Relaxed crystal structures

Hf4SiN3 (P63/mmc), relaxed in r2SCAN:
{"group": "P6_3/mmc", "cell": {"a": 3.202, "c": 23.754}, "sites": [["Hf", "4e", 0, 0, 0.1641], ["Hf", "4f", "1/3", "2/3", 0.0565], ["Si", "2c", "1/3", "2/3", 0.25], ["N", "2a", 0, 0, 0], ["N", "4f", "1/3", "2/3", 0.6089]]}

Hf3Si2N6 (R-3m), relaxed in r2SCAN:
{"group": "R-3m", "cell": {"a": 3.19, "c": 39.945}, "sites": [["Hf", "3a", 0, 0, 0], ["Hf", "6c", 0, 0, 0.2675], ["Si", "6c", 0, 0, 0.1381], ["N", "6c", 0, 0, 0.3669], ["N", "6c", 0, 0, 0.0944], ["N", "6c", 0, 0, 0.1872]]}

Hf3Si2N6 (P63/mmc), relaxed in r2SCAN:
{"group": "P6_3/mmc", "cell": {"a": 3.182, "c": 26.765}, "sites": [["Hf", "2c", "1/3", "2/3", 0.25], ["Hf", "4f", "2/3", "1/3", 0.1509], ["Si", "4f", "1/3", "2/3", 0.0428], ["N", "4e", 0, 0, 0.1974], ["N", "4f", "1/3", "2/3", 0.1081], ["N", "4f", "2/3", "1/3", 0.0308]]}

Hf3Si2N2 (P63/mmc), relaxed in r2SCAN:
{"group": "P6_3/mmc", "cell": {"a": 3.325, "c": 20.187}, "sites": [["Hf", "2c", "1/3", "2/3", 0.25], ["Hf", "4f", "2/3", "1/3", 0.1223], ["Si", "4f", "1/3", "2/3", 0.0297], ["N", "4e", 0, 0, 0.1828]]}

Hf9Si8N16 (P-62m), relaxed in r2SCAN:
{"group": "P-62m", "cell": {"a": 5.544, "c": 15.493}, "sites": [["Hf", "3f", 0.3328, 0, 0], ["Hf", "2e", 0, 0, 0.1726], ["Hf", "4h", "1/3", "2/3", 0.1697], ["Si", "6i", 0.3704, 0, 0.3561], ["Si", "2e", 0, 0, 0.4247], ["N", "6i", 0.6672, 0, 0.0911], ["N", "6i", 0.3327, 0, 0.2442], ["N", "4h", "1/3", "2/3", 0.3809]]}

Hf9Si8N16 (C2/m), relaxed in r2SCAN:
{"group": "C2/m", "cell": {"a": 5.558, "b": 9.633, "c": 15.847, "beta": 103.57}, "sites": [["Hf", "2a", 0, 0, 0], ["Hf", "4g", 0, 0.3385, 0], ["Hf", "4i", 0.7806, 0, 0.1737], ["Hf", "8j", 0.7793, 0.3343, 0.1678], ["Si", "4i", 0.275, 0, 0.3558], ["Si", "8j", 0.2188, 0.3144, 0.3558], ["Si", "4i", 0.9499, 0, 0.4244], ["N", "4i", 0.3951, 0, 0.0882], ["N", "8j", 0.3895, 0.3341, 0.0865], ["N", "4i", 0.1611, 0, 0.2432], ["N", "8j", 0.1628, 0.3333, 0.2432], ["N", "8j", 0.9208, 0.3334, 0.3807]]}

Hf9Si8N16 (C2/m), no spin, relaxed in r2SCAN:
{"group": "C2/m", "cell": {"a": 5.547, "b": 9.609, "c": 15.549, "beta": 96.82}, "sites": [["Hf", "2a", 0, 0, 0], ["Hf", "4g", 0, 0.3346, 0], ["Hf", "4i", 0.7222, 0, 0.1705], ["Hf", "8j", 0.7239, 0.334, 0.17], ["Si", "4i", 0.0803, 0, 0.357], ["Si", "8j", 0.1381, 0.314, 0.3569], ["Si", "4i", 0.4748, 0, 0.4246], ["N", "4i", 0.3623, 0, 0.0869], ["N", "8j", 0.362, 0.3334, 0.0862], ["N", "4i", 0.0801, 0, 0.2439], ["N", "8j", 0.0817, 0.3329, 0.2439], ["N", "8j", 0.4606, 0.3333, 0.3821]]}

Hf18Si11N31 (P-62m), relaxed in r2SCAN:
{"group": "P-62m", "cell": {"a": 5.563, "c": 26.556}, "sites": [["Hf", "2e", 0, 0, 0.1033], ["Hf", "4h", "1/3", "2/3", 0.1034], ["Hf", "6i", 0.3328, 0, 0.2086], ["Hf", "2e", 0, 0, 0.3092], ["Hf", "4h", "1/3", "2/3", 0.3075], ["Si", "3f", 0.3335, 0, 0], ["Si", "6i", 0.3707, 0, 0.4162], ["Si", "2e", 0, 0, 0.4561], ["N", "1a", 0, 0, 0], ["N", "2c", "1/3", "2/3", 0], ["N", "6i", 0.3334, 0, 0.0694], ["N", "6i", 0.6667, 0, 0.1572], ["N", "6i", 0.6676, 0, 0.261], ["N", "6i", 0.3329, 0, 0.3509], ["N", "4h", "1/3", "2/3", 0.4306]]}

Hf18Si11N22 (P-62m), relaxed in r2SCAN:
{"group": "P-62m", "cell": {"a": 5.529, "c": 24.881}, "sites": [["Hf", "2e", 0, 0, 0.0814], ["Hf", "4h", "1/3", "2/3", 0.0817], ["Hf", "6i", 0.3329, 0, 0.1872], ["Hf", "2e", 0, 0, 0.2959], ["Hf", "4h", "1/3", "2/3", 0.2939], ["Si", "3f", 0.3346, 0, 0], ["Si", "6i", 0.3703, 0, 0.4102], ["Si", "2e", 0, 0, 0.4531], ["N", "6i", 0.6668, 0, 0.1325], ["N", "6i", 0.6679, 0, 0.2441], ["N", "6i", 0.3331, 0, 0.3405], ["N", "4h", "1/3", "2/3", 0.4259]]}

Hf9Si8N16 (P31m), no spin, relaxed in r2SCAN:
{"group": "P31m", "cell": {"a": 5.549, "c": 30.903}, "sites": [["Hf", "3c", 0.3328, 0, 0], ["Hf", "1a", 0, 0, 0.0864], ["Hf", "2b", "1/3", "2/3", 0.085], ["Hf", "1a", 0, 0, 0.9135], ["Hf", "2b", "1/3", "2/3", 0.9149], ["Hf", "1a", 0, 0, 0.4128], ["Hf", "2b", "1/3", "2/3", 0.4163], ["Hf", "3c", 0.6741, 0, 0.5], ["Hf", "3c", 0.3298, 0, 0.5849], ["Si", "3c", 0.3706, 0, 0.1784], ["Si", "3c", 0.3702, 0, 0.8215], ["Si", "1a", 0, 0, 0.2127], ["Si", "1a", 0, 0, 0.7871], ["Si", "1a", 0, 0, 0.288], ["Si", "1a", 0, 0, 0.7118], ["Si", "3c", 0.6292, 0, 0.3223], ["Si", "3c", 0.6275, 0, 0.6782], ["N", "3c", 0.6673, 0, 0.0456], ["N", "3c", 0.6671, 0, 0.9544], ["N", "3c", 0.3327, 0, 0.1223], ["N", "3c", 0.3325, 0, 0.8777], ["N", "2b", "1/3", "2/3", 0.1908], ["N", "2b", "1/3", "2/3", 0.8093], ["N", "2b", "1/3", "2/3", 0.3099], ["N", "2b", "1/3", "2/3", 0.691], ["N", "3c", 0.6672, 0, 0.3785], ["N", "3c", 0.3308, 0, 0.4566], ["N", "1a", 0, 0, 0.5442], ["N", "2b", "1/3", "2/3", 0.5428], ["N", "3c", 0.665, 0, 0.6218]]}

Hf9Si8N16 (C2/m), relaxed in PBEsol:
{"group": "C2/m", "cell": {"a": 5.527, "b": 9.574, "c": 15.535, "beta": 96.81}, "sites": [["Hf", "2a", 0, 0, 0], ["Hf", "4g", 0, 0.3346, 0], ["Hf", "4i", 0.722, 0, 0.1698], ["Hf", "8j", 0.7235, 0.3339, 0.1691], ["Si", "4i", 0.0804, 0, 0.3564], ["Si", "8j", 0.1382, 0.314, 0.3565], ["Si", "4i", 0.475, 0, 0.4246], ["N", "4i", 0.3622, 0, 0.0857], ["N", "8j", 0.3616, 0.3335, 0.0852], ["N", "4i", 0.0801, 0, 0.243], ["N", "8j", 0.0814, 0.333, 0.243], ["N", "8j", 0.4609, 0.3333, 0.3826]]}

Hf9Si8N16 (P31m), relaxed in r2SCAN:
{"group": "P31m", "cell": {"a": 5.542, "c": 30.944}, "sites": [["Hf", "3c", 0.3336, 0, 0], ["Hf", "3c", 0.6671, 0, 0.0854], ["Hf", "3c", 0.6671, 0, 0.9145], ["Hf", "1a", 0, 0, 0.4128], ["Hf", "2b", "1/3", "2/3", 0.4161], ["Hf", "3c", 0.6735, 0, 0.5], ["Hf", "3c", 0.33, 0, 0.5849], ["Si", "3c", 0.3721, 0, 0.1789], ["Si", "3c", 0.3718, 0, 0.8209], ["Si", "1a", 0, 0, 0.2126], ["Si", "1a", 0, 0, 0.7871], ["Si", "1a", 0, 0, 0.2878], ["Si", "1a", 0, 0, 0.7119], ["Si", "3c", 0.6298, 0, 0.3223], ["Si", "3c", 0.6281, 0, 0.6781], ["N", "1a", 0, 0, 0.0453], ["N", "2b", "1/3", "2/3", 0.0452], ["N", "1a", 0, 0, 0.9547], ["N", "2b", "1/3", "2/3", 0.9548], ["N", "3c", 0.3343, 0, 0.1227], ["N", "3c", 0.3342, 0, 0.8773], ["N", "2b", "1/3", "2/3", 0.1919], ["N", "2b", "1/3", "2/3", 0.8082], ["N", "2b", "1/3", "2/3", 0.3101], ["N", "2b", "1/3", "2/3", 0.6907], ["N", "3c", 0.6673, 0, 0.3785], ["N", "3c", 0.3309, 0, 0.4566], ["N", "1a", 0, 0, 0.5441], ["N", "2b", "1/3", "2/3", 0.5427], ["N", "3c", 0.6651, 0, 0.6217]]}

Hf9Si8N16 (P63/mcm), relaxed in r2SCAN:
{"group": "P6_3/mcm", "cell": {"a": 5.531, "c": 31.04}, "sites": [["Hf", "6g", 0.3336, 0, 0.25], ["Hf", "12k", 0.6671, 0, 0.1646], ["Si", "12k", 0.3714, 0, 0.0713], ["Si", "4e", 0, 0, 0.0375], ["N", "4e", 0, 0, 0.2049], ["N", "8h", "1/3", "2/3", 0.2049], ["N", "12k", 0.3341, 0, 0.1276], ["N", "8h", "1/3", "2/3", 0.0587]]}

Hf9Si8N16 (P-31m), relaxed in r2SCAN:
{"group": "P-31m", "cell": {"a": 5.543, "c": 30.988}, "sites": [["Hf", "1a", 0, 0, 0], ["Hf", "2c", "1/3", "2/3", 0], ["Hf", "6k", 0.6669, 0, 0.0858], ["Hf", "2e", 0, 0, 0.172], ["Hf", "4h", "1/3", "2/3", 0.1706], ["Hf", "1b", 0, 0, 0.5], ["Hf", "2d", "1/3", "2/3", 0.5], ["Si", "6k", 0.6295, 0, 0.2638], ["Si", "2e", 0, 0, 0.2981], ["Si", "2e", 0, 0, 0.3731], ["Si", "6k", 0.37, 0, 0.4075], ["N", "6k", 0.3334, 0, 0.04], ["N", "6k", 0.3326, 0, 0.1308], ["N", "6k", 0.6672, 0, 0.2078], ["N", "4h", "1/3", "2/3", 0.2763], ["N", "4h", "1/3", "2/3", 0.3952], ["N", "6k", 0.3319, 0, 0.4633]]}
